Relaxed point defects in BaYScO4 (Pnma)

Each is one defect in a periodic cell, named by the atoms that it adds and removes. Nearby atoms may have rearranged, and its site needn't be the most stable one. Unless it was free, the lattice is the bulk crystal's, which may come from another functional.

One interstitial K atom (Ba12KO48Sc12Y12, charge +1), loosely relaxed in r2SCAN:
85
Lattice="0 -10.0454 0 -10.1716 0 0 0 0 -11.865" pbc="T T T"
O -9.075 -7.589 -11.821
O -9.091 -4.1 -11.723
O -9.008 -0.855 -11.69
O -5.809 -7.484 -11.06
O -5.719 -4.234 -10.98
O -5.785 -0.876 -10.936
Y -4.007 -5.984 -10.764
Sc -0.694 -7.599 -10.711
Sc -0.741 -4.14 -10.637
Y -4.253 -2.503 -10.557
Sc -0.719 -0.827 -10.638
Y -4.346 -9.168 -10.503
O -2.683 -7.681 -10.492
Ba -7.871 -5.926 -10.548
Ba -7.632 -9.213 -10.066
O -2.839 -4.211 -9.994
Ba -7.659 -2.513 -10.044
O -2.828 -0.817 -10.048
O -0.131 -9.181 -9.405
O -0.125 -5.828 -9.435
O -0.162 -2.48 -9.391
O -4.491 -6.91 -8.675
K -5.873 -5.05 -8.684
O -5.3 -9.409 -8.404
O -5.298 -2.549 -8.239
Ba -2.558 -9.113 -7.8
O -7.795 -7.422 -7.823
Ba -2.483 -5.79 -7.65
Ba -2.604 -2.425 -7.698
O -7.901 -0.779 -7.729
O -7.893 -4.022 -7.551
Y -9.335 -9.12 -7.266
Y -9.293 -5.767 -7.307
Sc -5.661 -7.673 -7.194
Y -9.411 -2.401 -7.24
Sc -5.835 -0.754 -7.091
O -0.642 -7.462 -6.877
O -0.674 -4.086 -6.848
O -0.708 -0.716 -6.833
Sc -5.892 -3.765 -6.617
O -3.881 -7.546 -6.012
O -3.945 -4.048 -6.049
O -3.916 -0.776 -6.039
O -6.095 -5.769 -5.875
O -6.166 -9.174 -5.747
O -6.211 -2.289 -5.466
O -9.45 -9.12 -5.052
O -9.456 -5.786 -5.066
O -9.477 -2.428 -5.019
Sc -4.279 -9.149 -4.665
Y -0.805 -7.463 -4.655
Sc -4.32 -5.817 -4.681
Y -0.805 -4.114 -4.658
Y -0.793 -0.747 -4.603
Sc -4.252 -2.351 -4.529
Ba -7.556 -7.433 -4.257
O -2.228 -9.144 -4.055
O -2.249 -5.786 -4.141
Ba -7.628 -0.71 -4.059
Ba -7.69 -4.11 -4.013
O -2.224 -2.434 -4.05
O -4.922 -7.474 -3.468
O -4.909 -4.133 -3.443
O -4.843 -0.763 -3.356
O -10.006 -7.488 -2.558
O -9.992 -4.16 -2.533
O -9.98 -0.82 -2.498
O -7.332 -9.205 -1.851
Ba -2.5 -7.565 -1.785
O -7.388 -5.824 -1.778
Ba -2.487 -4.152 -1.839
O -7.345 -2.507 -1.816
Ba -2.495 -0.809 -1.725
Y -5.888 -7.543 -1.391
Sc -9.532 -5.847 -1.393
Sc -9.413 -9.219 -1.283
Y -5.847 -4.175 -1.334
Y -5.884 -0.832 -1.285
Sc -9.429 -2.468 -1.206
O -4.353 -5.857 -1.034
O -4.415 -9.207 -0.872
O -4.364 -2.508 -0.878
O -1.033 -9.263 -0.229
O -1.131 -5.805 -0.237
O -1.136 -2.489 -0.162

One interstitial K atom (Ba12KO48Sc12Y12, charge -1), loosely relaxed in r2SCAN:
85
Lattice="0 -10.0454 0 -10.1716 0 0 0 0 -11.865" pbc="T T T"
O -9.771 -0.896 -11.802
O -9.009 -7.569 -11.727
O -9.016 -4.177 -11.715
O -5.766 -7.549 -10.961
O -5.764 -4.174 -10.951
O -5.592 -0.852 -10.872
Sc -0.765 -7.494 -10.639
Sc -0.779 -4.242 -10.632
Y -4.268 -9.199 -10.535
Y -4.29 -5.868 -10.529
Y -4.261 -2.536 -10.526
Sc -0.754 -0.835 -10.286
O -2.814 -7.51 -9.974
Ba -7.649 -5.851 -10.028
O -2.815 -4.227 -9.958
O -2.803 -0.838 -10.014
Ba -7.599 -9.074 -9.77
Ba -7.625 -2.596 -9.84
O -0.147 -5.87 -9.361
O -0.169 -9.168 -9.312
O -0.18 -2.55 -9.306
O -5.243 -9.18 -8.384
O -5.258 -5.86 -8.402
O -5.246 -2.539 -8.387
Ba -2.583 -9.186 -7.696
Ba -2.557 -5.858 -7.708
O -7.898 -4.19 -7.684
Ba -2.579 -2.53 -7.693
O -7.898 -0.833 -7.654
O -7.895 -7.513 -7.644
Y -9.382 -9.205 -7.188
Y -9.375 -5.854 -7.242
Y -9.374 -2.508 -7.194
Sc -5.806 -7.51 -7.129
Sc -5.814 -4.193 -7.139
Sc -5.801 -0.838 -7.104
O -0.707 -7.531 -6.815
O -0.706 -4.182 -6.813
O -0.717 -0.833 -6.834
O -3.951 -7.522 -6.096
O -3.951 -4.19 -6.096
O -3.93 -0.836 -6.135
O -6.171 -9.209 -5.731
O -6.181 -5.848 -5.737
O -6.175 -2.51 -5.733
O -9.501 -9.2 -5.008
O -9.479 -5.85 -5.03
O -9.498 -2.506 -5.006
Sc -4.315 -9.166 -4.719
Sc -4.355 -5.853 -4.691
Sc -4.312 -2.55 -4.724
Y -0.807 -7.519 -4.619
Y -0.798 -4.187 -4.613
Y -0.854 -0.83 -4.597
Ba -7.596 -7.528 -4.157
O -2.272 -5.855 -4.161
O -2.259 -9.182 -4.098
Ba -7.593 -4.176 -4.131
O -2.256 -2.528 -4.089
Ba -7.639 -0.83 -4.115
O -4.776 -0.839 -3.558
O -4.909 -7.528 -3.446
O -4.918 -4.18 -3.442
O -10.015 -0.803 -2.553
O -10.037 -7.48 -2.504
O -10.02 -4.242 -2.498
O -7.279 -9.181 -2.011
Ba -2.587 -7.49 -1.855
Ba -2.579 -4.252 -1.864
O -7.269 -2.484 -1.927
O -7.36 -5.856 -1.844
Y -5.454 -0.866 -1.6
Ba -2.261 -0.852 -1.554
Sc -9.603 -9.05 -1.272
Y -5.94 -7.544 -1.296
Y -5.939 -4.183 -1.277
Sc -9.415 -5.863 -1.212
Sc -9.585 -2.677 -1.214
O -4.315 -9.193 -0.914
O -4.43 -5.862 -0.881
O -4.302 -2.553 -0.91
O -1.217 -8.927 -0.238
O -1.238 -2.838 -0.233
K -7.596 -0.729 -0.219
O -1.109 -5.87 -0.143

One interstitial K atom (Ba12KO48Sc12Y12, atomic moments summing to 0.7 μB), loosely relaxed in r2SCAN:
85
Lattice="0 -10.0454 0 -10.1716 0 0 0 0 -11.865" pbc="T T T"
O -9.735 -0.911 -11.791
O -9.008 -7.592 -11.722
O -9.017 -4.171 -11.706
O -5.782 -7.564 -10.96
O -5.777 -4.171 -10.945
O -5.605 -0.861 -10.881
Sc -0.775 -7.503 -10.638
Sc -0.79 -4.242 -10.632
Y -4.268 -9.211 -10.537
Y -4.293 -5.874 -10.525
Y -4.258 -2.537 -10.521
Sc -0.759 -0.842 -10.293
Ba -7.648 -5.843 -10.057
O -2.82 -7.517 -9.979
O -2.821 -4.235 -9.959
O -2.804 -0.843 -10.009
Ba -7.615 -2.563 -9.848
Ba -7.582 -9.084 -9.73
O -0.134 -5.875 -9.373
O -0.163 -9.175 -9.315
O -0.173 -2.553 -9.309
O -5.252 -9.177 -8.379
O -5.276 -5.864 -8.402
O -5.253 -2.538 -8.383
Ba -2.581 -9.184 -7.698
Ba -2.558 -5.857 -7.71
O -7.899 -4.179 -7.7
Ba -2.572 -2.535 -7.693
O -7.898 -7.528 -7.636
O -7.905 -0.83 -7.64
Y -9.398 -9.212 -7.166
Y -9.368 -5.854 -7.241
Y -9.378 -2.504 -7.181
Sc -5.797 -7.509 -7.122
Sc -5.81 -4.191 -7.139
Sc -5.795 -0.84 -7.106
O -0.701 -7.526 -6.816
O -0.696 -4.187 -6.814
O -0.72 -0.836 -6.823
O -3.948 -7.521 -6.099
O -3.949 -4.19 -6.103
O -3.927 -0.837 -6.145
O -6.17 -9.212 -5.727
O -6.182 -5.844 -5.737
O -6.178 -2.509 -5.731
O -9.505 -9.201 -4.992
O -9.474 -5.85 -5.029
O -9.496 -2.509 -4.995
Sc -4.312 -9.163 -4.717
Sc -4.353 -5.85 -4.69
Sc -4.309 -2.555 -4.725
Y -0.815 -7.514 -4.616
Y -0.801 -4.191 -4.61
Y -0.858 -0.833 -4.584
Ba -7.592 -7.524 -4.173
O -2.275 -5.853 -4.16
O -2.258 -9.18 -4.095
Ba -7.59 -4.177 -4.135
O -2.255 -2.534 -4.09
Ba -7.643 -0.83 -4.117
O -4.771 -0.844 -3.574
O -4.905 -7.521 -3.454
O -4.921 -4.177 -3.446
O -10.044 -7.466 -2.498
O -10.013 -4.244 -2.492
O -10.016 -0.806 -2.528
O -7.259 -9.168 -2.05
Ba -2.599 -7.488 -1.858
Ba -2.586 -4.261 -1.865
O -7.258 -2.46 -1.883
O -7.358 -5.852 -1.826
Y -5.438 -0.88 -1.619
Ba -2.268 -0.86 -1.575
Sc -9.626 -9.041 -1.284
Y -5.929 -7.544 -1.314
Y -5.93 -4.183 -1.282
Sc -9.421 -5.859 -1.215
Sc -9.586 -2.675 -1.214
O -4.326 -9.198 -0.917
O -4.437 -5.861 -0.875
O -4.302 -2.561 -0.908
O -1.222 -8.943 -0.243
O -1.239 -2.834 -0.238
K -7.584 -0.634 -0.25
O -1.1 -5.876 -0.145
